Relaxed crystal structures

SrAs3 (C2/m), relaxed in r2SCAN+rVV10:
{"group": "C2/m", "cell": {"a": 9.608, "b": 7.676, "c": 5.879, "beta": 112.75}, "sites": [["Sr", "4i", 0.3367, 0, 0.1654], ["As", "4i", 0.9962, 0, 0.2873], ["As", "8j", 0.1387, 0.2675, 0.3058]]}

SrAs2 (P21/m), relaxed in r2SCAN+rVV10:
{"group": "P2_1/m", "cell": {"a": 4.618, "b": 3.85, "c": 8.707, "beta": 99.02}, "sites": [["Sr", "2e", 0.4007, 0.25, 0.2774], ["As", "2e", 0.8356, 0.25, 0.0207], ["As", "2e", 0.0582, 0.25, 0.5944]]}

Sr2As (I4/mmm), relaxed in r2SCAN+rVV10:
{"group": "I4/mmm", "cell": {"a": 4.8, "c": 16.826}, "sites": [["Sr", "4c", 0, 0.5, 0], ["Sr", "4e", 0, 0, 0.3191], ["As", "4e", 0, 0, 0.1337]]}

Sr2As (R-3m), relaxed in r2SCAN+rVV10:
{"group": "R-3m", "cell": {"a": 4.542, "c": 22.3}, "sites": [["As", "3a", 0, 0, 0], ["Sr", "6c", 0, 0, 0.2619]]}

Sr2As (I4/mmm), relaxed in PBEsol:
{"group": "I4/mmm", "cell": {"a": 4.76, "c": 16.715}, "sites": [["Sr", "4c", 0, 0.5, 0], ["Sr", "4e", 0, 0, 0.3186], ["As", "4e", 0, 0, 0.1331]]}

SrAs (P-62m), relaxed in r2SCAN+rVV10:
{"group": "P-62m", "cell": {"a": 8.269, "c": 6.186}, "sites": [["Sr", "3f", 0.3117, 0, 0], ["Sr", "3g", 0.6462, 0, 0.5], ["As", "2e", 0, 0, 0.2979], ["As", "4h", "1/3", "2/3", 0.2076]]}

SrAs (P63/mmc), relaxed in r2SCAN+rVV10:
{"group": "P6_3/mmc", "cell": {"a": 4.844, "c": 5.92}, "sites": [["As", "2a", 0, 0, 0], ["Sr", "2c", "1/3", "2/3", 0.25]]}

SrAs (P-62m), relaxed in PBEsol:
{"group": "P-62m", "cell": {"a": 8.232, "c": 6.108}, "sites": [["Sr", "3f", 0.3131, 0, 0], ["Sr", "3g", 0.6473, 0, 0.5], ["As", "2e", 0, 0, 0.2953], ["As", "4h", "1/3", "2/3", 0.2101]]}

SrAs (P-6m2), relaxed in r2SCAN+rVV10:
{"group": "P-6m2", "cell": {"a": 4.835, "c": 6.055}, "sites": [["As", "2g", 0, 0, 0.2167], ["Sr", "1c", "1/3", "2/3", 0], ["Sr", "1f", "2/3", "1/3", 0.5]]}

SrAs (P-6m2), relaxed in PBEsol:
{"group": "P-6m2", "cell": {"a": 4.812, "c": 5.952}, "sites": [["As", "2g", 0, 0, 0.2216], ["Sr", "1c", "1/3", "2/3", 0], ["Sr", "1f", "2/3", "1/3", 0.5]]}

SrAs (R-3m), relaxed in r2SCAN+rVV10:
{"group": "R-3m", "cell": {"a": 4.829, "c": 81.738}, "sites": [["As", "3a", 0, 0, 0], ["As", "6c", 0, 0, 0.0386], ["As", "6c", 0, 0, 0.0723], ["As", "6c", 0, 0, 0.1137], ["As", "6c", 0, 0, 0.146], ["Sr", "3b", 0, 0, 0.5], ["Sr", "6c", 0, 0, 0.352], ["Sr", "6c", 0, 0, 0.7222], ["Sr", "6c", 0, 0, 0.426], ["Sr", "6c", 0, 0, 0.7966]]}

Sr10As9 (R-3m), relaxed in r2SCAN+rVV10:
{"group": "R-3m", "cell": {"a": 4.844, "c": 88.361}, "sites": [["As", "3a", 0, 0, 0], ["As", "6c", 0, 0, 0.0329], ["As", "6c", 0, 0, 0.0704], ["As", "6c", 0, 0, 0.1008], ["As", "6c", 0, 0, 0.1415], ["Sr", "6c", 0, 0, 0.6835], ["Sr", "6c", 0, 0, 0.3847], ["Sr", "6c", 0, 0, 0.752], ["Sr", "6c", 0, 0, 0.4531], ["Sr", "6c", 0, 0, 0.8197]]}

SrAs (R-3m), relaxed in r2SCAN+rVV10:
{"group": "R-3m", "cell": {"a": 4.831, "c": 172.483}, "sites": [["As", "3a", 0, 0, 0], ["As", "6c", 0, 0, 0.017], ["As", "6c", 0, 0, 0.0361], ["As", "6c", 0, 0, 0.0517], ["As", "6c", 0, 0, 0.0714], ["As", "6c", 0, 0, 0.0868], ["As", "6c", 0, 0, 0.1066], ["As", "6c", 0, 0, 0.1219], ["As", "6c", 0, 0, 0.1417], ["As", "6c", 0, 0, 0.1569], ["Sr", "3b", 0, 0, 0.5], ["Sr", "6c", 0, 0, 0.6754], ["Sr", "6c", 0, 0, 0.7105], ["Sr", "6c", 0, 0, 0.7457], ["Sr", "6c", 0, 0, 0.7809], ["Sr", "6c", 0, 0, 0.816], ["Sr", "6c", 0, 0, 0.3597], ["Sr", "6c", 0, 0, 0.3948], ["Sr", "6c", 0, 0, 0.4299], ["Sr", "6c", 0, 0, 0.4651]]}

SrAs2 (I4/mmm), relaxed in r2SCAN+rVV10:
{"group": "I4/mmm", "cell": {"a": 4.019, "c": 9.84}, "sites": [["Sr", "2a", 0, 0, 0], ["As", "4d", 0, 0.5, 0.25]]}
